Relaxed surfaces of Pd3Te8 (R-3)

Miller indices refer to the conventional cell with roughly a = 9.5 Å, c = 10.8 Å. A slab's termination, or an adsorbate's site, needn't be the most stable one. Unless it was free, the lattice is the bulk crystal's, which may come from another functional.

A (10-11) slab with H added as an adsorbate (1 H, 6 Pd and 16 Te atoms), relaxed in RPBE with the first 11 atoms held:
23
Lattice="6.6539 0 0 -0.3291 6.6458 0 0 0 26.1956" pbc="T T F"
Te 1.875 3.77 5.723
Te 5.147 5.362 5.844
Pd 6.185 2.977 6.75
Pd 2.676 6.164 6.757
Te 3.698 2.113 7.258
Te 0.46 0.44 7.374
Te 3.252 5.156 9.285
Te 0.348 3.781 9.578
Pd 5.831 6.127 10.227
Te 4.989 1.827 10.876
Te 2.086 0.452 11.169
Te 1.439 3.267 12.517
Te 4.738 5.1 12.559
Pd 5.682 2.556 13.514
Pd 2.262 5.904 13.522
Te 0.066 0.023 14.298
Te 3.26 1.975 14.584
Te 2.889 4.735 15.894
Te 6.318 3.2 16.226
Pd 5.298 5.647 16.697
Te 4.47 1.297 17.382
Te 0.762 6.14 18.312
H 0.793 1.119 18.655

A (10-11) slab with H added as an adsorbate (1 H, 6 Pd and 16 Te atoms), relaxed in RPBE with the first 11 atoms held:
23
Lattice="6.6539 0 0 -0.3291 6.6458 0 0 0 26.1956" pbc="T T F"
Te 1.875 3.77 5.723
Te 5.147 5.362 5.844
Pd 6.185 2.977 6.75
Pd 2.676 6.164 6.757
Te 3.698 2.113 7.258
Te 0.46 0.44 7.374
Te 3.252 5.156 9.285
Te 0.348 3.781 9.578
Pd 5.831 6.127 10.227
Te 4.989 1.827 10.876
Te 2.086 0.452 11.169
Te 1.498 3.468 12.53
Te 4.803 5.166 12.671
Pd 5.753 2.638 13.469
Pd 2.292 6.031 13.609
Te 0.069 0.172 14.353
Te 3.375 1.947 14.519
H 6.207 3.149 15.071
Te 2.843 5.106 16.175
Pd 5.32 5.998 16.855
Te 6.432 3.55 17.014
Te 4.399 1.646 17.439
Te 1.113 6.602 17.885

A (10-11) slab with O added as an adsorbate (1 O, 6 Pd and 16 Te atoms), relaxed in RPBE with the first 11 atoms held:
23
Lattice="6.6539 0 0 -0.3291 6.6458 0 0 0 26.1956" pbc="T T F"
Te 1.875 3.77 5.723
Te 5.147 5.362 5.844
Pd 6.185 2.977 6.75
Pd 2.676 6.164 6.757
Te 3.698 2.113 7.258
Te 0.46 0.44 7.374
Te 3.252 5.156 9.285
Te 0.348 3.781 9.578
Pd 5.831 6.127 10.227
Te 4.989 1.827 10.876
Te 2.086 0.452 11.169
Te 1.436 3.303 12.586
Te 4.698 5.05 12.555
Pd 5.639 2.55 13.518
Pd 2.224 5.932 13.545
Te 0.008 0.041 14.278
Te 3.226 1.817 14.561
Te 2.798 4.86 15.993
Te 6.304 3.174 16.195
Pd 5.312 5.641 16.657
Te 4.593 1.321 17.476
Te 0.923 6.146 18.002
O 0.999 4.834 19.291

A (10-11) slab (6 Pd and 16 Te atoms), relaxed in RPBE with the first 11 atoms held:
22
Lattice="6.6539 0 0 -0.3291 6.6458 0 0 0 26.1956" pbc="T T F"
Te 1.175 6.196 5.771
Te 4.586 1.424 6.252
Pd 5.393 5.75 6.936
Te 6.396 3.286 7.412
Te 2.909 4.914 7.605
Te 3.393 1.843 9.192
Te 0.125 0.132 9.283
Pd 5.831 2.631 10.15
Pd 2.34 5.954 10.15
Te 4.883 5.131 11.018
Te 1.578 3.334 11.169
Te 2.033 0.262 12.667
Te 5.167 1.936 12.838
Pd 5.854 6.132 13.432
Te 0.148 3.739 14.28
Te 3.4 5.434 14.417
Te 0.539 0.461 16.648
Te 3.729 2.103 16.638
Pd 6.218 2.984 17.169
Pd 2.731 6.179 17.184
Te 1.927 3.783 18.135
Te 5.174 5.351 18.071
